Relaxed structures: Fr2RbK3H6

In Fr2RbK3H6, every K atom was replaced by Na, Ag or Cs. Each began in the structure of Fr2RbK3H6, and the atoms and the lattice relaxed within its symmetry.

Fr2RbK3H6 (Cm), relaxed in r2SCAN+D3(BJ)-ATM+SOC:
{"group": "Cm", "cell": {"a": 21.979, "b": 4.194, "c": 7.272, "beta": 109.29}, "sites": [["Fr", "2a", 0.4978, 0.5, 0.9969], ["Fr", "2a", 0.5, 0, 0.5007], ["H", "2a", 0.0941, 0.5, 0.252], ["H", "2a", 0.0967, 0, 0.7719], ["H", "2a", 0.2516, 0, 0.2446], ["H", "2a", 0.2536, 0.5, 0.7612], ["H", "2a", 0.4008, 0, 0.7298], ["H", "2a", 0.4032, 0.5, 0.2407], ["K", "2a", 0.1734, 0.5, 0.007], ["K", "2a", 0.3278, 0.5, 0.4925], ["K", "2a", 0.3279, 0, 0.9963], ["Rb", "2a", 0.1732, 0, 0.5063]]}

Fr2Cs3RbH6 (Cm), relaxed in PBEsol:
{"group": "Cm", "cell": {"a": 22.898, "b": 4.408, "c": 7.649, "beta": 109.46}, "sites": [["Cs", "2a", 0.1676, 0.5, 0.0012], ["Cs", "2a", 0.33, 0, 0.9959], ["Cs", "2a", 0.3326, 0.5, 0.5001], ["Fr", "2a", 0.0002, 0.5, 0.4992], ["Fr", "2a", 0.0019, 0, 0.003], ["H", "2a", 0.087, 0, 0.7443], ["H", "2a", 0.0897, 0.5, 0.2656], ["H", "2a", 0.2458, 0.5, 0.7369], ["H", "2a", 0.2486, 0, 0.2576], ["H", "2a", 0.4131, 0.5, 0.2402], ["H", "2a", 0.416, 0, 0.7556], ["Rb", "2a", 0.1675, 0, 0.5005]]}

Fr2Cs3RbH6 (Cm), relaxed in r2SCAN+D3(BJ)-ATM+SOC:
{"group": "Cm", "cell": {"a": 23.137, "b": 4.455, "c": 7.732, "beta": 109.44}, "sites": [["Cs", "2a", 0.1675, 0.5, 0.001], ["Cs", "2a", 0.3298, 0, 0.9949], ["Cs", "2a", 0.3325, 0.5, 0.5008], ["Fr", "2a", 0.0026, 0, 0.0041], ["Fr", "2a", 0.4999, 0, 0.4985], ["H", "2a", 0.0872, 0, 0.7435], ["H", "2a", 0.0902, 0.5, 0.2669], ["H", "2a", 0.2452, 0.5, 0.7356], ["H", "2a", 0.2483, 0, 0.2582], ["H", "2a", 0.4129, 0.5, 0.24], ["H", "2a", 0.4161, 0, 0.7556], ["Rb", "2a", 0.1677, 0, 0.5009]]}
